Relaxed point defects in Be2CuGaTe4 (I-4)

Each is one defect in a periodic cell, named by the atoms that it adds and removes. Nearby atoms may have rearranged, and its site needn't be the most stable one. Unless it was free, the lattice is the bulk crystal's, which may come from another functional.

One interstitial H atom (Be12Cu6Ga6HTe24, charge +1), loosely relaxed in r2SCAN:
49
Lattice="2.9208 -8.7623 -5.822 2.9208 8.7623 -5.822 8.7623 -2.9208 5.822" pbc="T T T"
Be 5.847 -2.92 -8.724
Ga 8.843 -0.112 -8.604
Be 5.768 2.967 -8.639
Te 4.371 -4.242 -7.237
Te 7.249 -1.601 -7.177
Te 4.383 1.572 -7.189
Cu 5.95 -5.713 -5.926
Be 8.781 -2.919 -5.816
Cu 5.833 0.005 -5.785
Cu 11.678 -0.013 -5.784
Be 8.747 2.912 -5.791
Cu 5.824 5.838 -5.791
H 5.542 -6.275 -4.499
Te 7.444 -4.382 -4.357
Te 13.286 -4.378 -4.387
Te 4.253 -1.434 -4.394
Te 10.09 -1.43 -4.377
Te 7.409 1.427 -4.379
Te 4.251 4.411 -4.383
Te 4.153 -7.41 -4.224
Be 8.77 -5.864 -2.882
Ga 5.818 -2.9 -2.874
Ga 11.665 -2.918 -2.887
Be 2.905 -0.005 -2.917
Be 8.747 0.002 -2.883
Ga 5.842 2.932 -2.9
Ga 11.659 2.9 -2.893
Be 8.762 5.82 -2.906
Te 10.172 -10.329 -1.417
Te 7.337 -7.183 -1.371
Te 4.345 -4.498 -1.379
Te 10.182 -4.502 -1.392
Te 1.5 -1.364 -1.423
Te 7.323 -1.342 -1.385
Te 4.352 1.321 -1.413
Te 10.177 1.343 -1.382
Te 7.333 4.501 -1.394
Be 11.659 -5.84 0.028
Cu 8.749 -2.926 0.018
Be 5.843 0.005 0.021
Be 11.66 0.006 0.026
Cu 8.77 2.938 0.031
Te 10.331 -7.34 1.438
Te 7.182 -4.363 1.429
Te 4.505 -1.508 1.421
Te 10.33 -1.497 1.423
Te 7.184 1.501 1.43
Ga 8.754 -0.013 2.9
Be 8.728 -2.966 5.703

One interstitial H atom (Be12Cu6Ga6HTe24, charge -1), loosely relaxed in r2SCAN:
49
Lattice="2.9208 -8.7623 -5.822 2.9208 8.7623 -5.822 8.7623 -2.9208 5.822" pbc="T T T"
Be 5.846 -0.012 -11.573
Be 5.784 -2.955 -8.683
Ga 8.742 -0.012 -8.67
Be 5.833 2.926 -8.7
Te 4.313 -4.336 -7.303
Te 7.227 -1.593 -7.199
Te 4.392 1.593 -7.219
Cu 5.768 -5.824 -5.834
Be 8.719 -2.977 -5.809
Cu 5.823 0.016 -5.791
Be 2.91 2.942 -5.799
Be 8.73 2.935 -5.784
Cu 5.821 5.86 -5.779
Cu 11.602 0.041 -5.701
Te 4.259 -7.274 -4.351
Te 7.35 -4.42 -4.387
Te 13.253 -4.431 -4.384
Te 4.24 -1.445 -4.408
Te 10.032 -1.443 -4.359
Te 7.381 1.459 -4.363
Te 4.241 4.43 -4.375
Be 8.708 -5.825 -2.905
Ga 5.821 -2.905 -2.892
Ga 11.678 -2.917 -2.913
Be 2.908 -0.01 -2.922
Be 8.717 0.013 -2.88
Ga 11.67 2.931 -2.861
Ga 5.82 2.972 -2.826
Te 7.303 -7.171 -1.365
Te 4.329 -4.477 -1.374
Te 10.202 -4.521 -1.443
Te 1.479 -1.316 -1.387
Te 7.292 -1.319 -1.38
Te 4.284 1.362 -1.434
Te 10.158 1.359 -1.376
Te 7.283 4.548 -1.419
Te 10.155 -10.323 -1.206
Cu 8.805 -2.937 -0.063
Be 11.687 -5.884 -0.033
Be 5.761 0.074 -0.014
Cu 8.698 2.98 -0.007
Te 7.246 -4.37 1.392
Te 10.376 -1.527 1.385
Te 4.473 -1.425 1.413
Te 7.104 1.569 1.394
Te 10.331 -7.32 1.463
H 7.434 -1.387 1.734
Be 6.556 -2.249 2.399
Ga 8.505 -0.215 2.747

One interstitial H atom (Be12Cu6Ga6HTe24, atomic moments summing to 0.6 μB), relaxed in r2SCAN:
49
Lattice="2.9208 -8.7623 -5.822 2.9208 8.7623 -5.822 8.7623 -2.9208 5.822" pbc="T T T"
Be 5.822 -2.944 -8.787
Be 5.819 2.865 -8.755
Ga 8.758 -0.085 -8.728
Te 4.351 -4.243 -7.319
Te 4.377 1.537 -7.252
Te 7.239 -1.633 -7.236
Be 8.789 -2.933 -5.861
Cu 5.811 -0.035 -5.836
Cu 11.677 -0.027 -5.842
Be 8.724 2.87 -5.832
Cu 5.822 5.793 -5.848
Cu 5.628 -5.668 -5.59
H 4.796 -4.718 -4.638
Te 4.187 -7.419 -4.391
Te 13.217 -4.456 -4.441
Te 7.531 -4.418 -4.394
Te 4.243 -1.45 -4.404
Te 10.094 -1.441 -4.42
Te 7.364 1.397 -4.407
Te 4.233 4.379 -4.442
Ga 5.808 -3.009 -2.961
Ga 11.665 2.857 -2.952
Be 8.781 -5.902 -2.905
Ga 11.654 -2.958 -2.931
Be 2.889 -0.006 -2.906
Be 8.714 -0.036 -2.928
Ga 5.782 2.897 -2.909
Be 8.759 5.792 -2.948
Te 10.172 -10.373 -1.444
Te 7.308 -7.225 -1.426
Te 4.322 -4.561 -1.431
Te 10.157 -4.512 -1.418
Te 1.467 -1.398 -1.449
Te 7.252 -1.346 -1.441
Te 10.16 1.3 -1.438
Te 4.228 1.415 -1.351
Te 7.319 4.469 -1.45
Be 11.631 5.757 -0.062
Be 11.658 -5.843 -0.018
Cu 8.704 -2.919 -0.038
Be 5.761 -0.002 -0.026
Be 11.65 -0.039 -0.03
Cu 8.725 2.878 -0.029
Te 10.345 -7.374 1.382
Te 7.171 -4.399 1.381
Te 4.483 -1.548 1.389
Te 10.312 -1.53 1.383
Te 7.153 1.448 1.385
Ga 8.734 -0.04 2.865
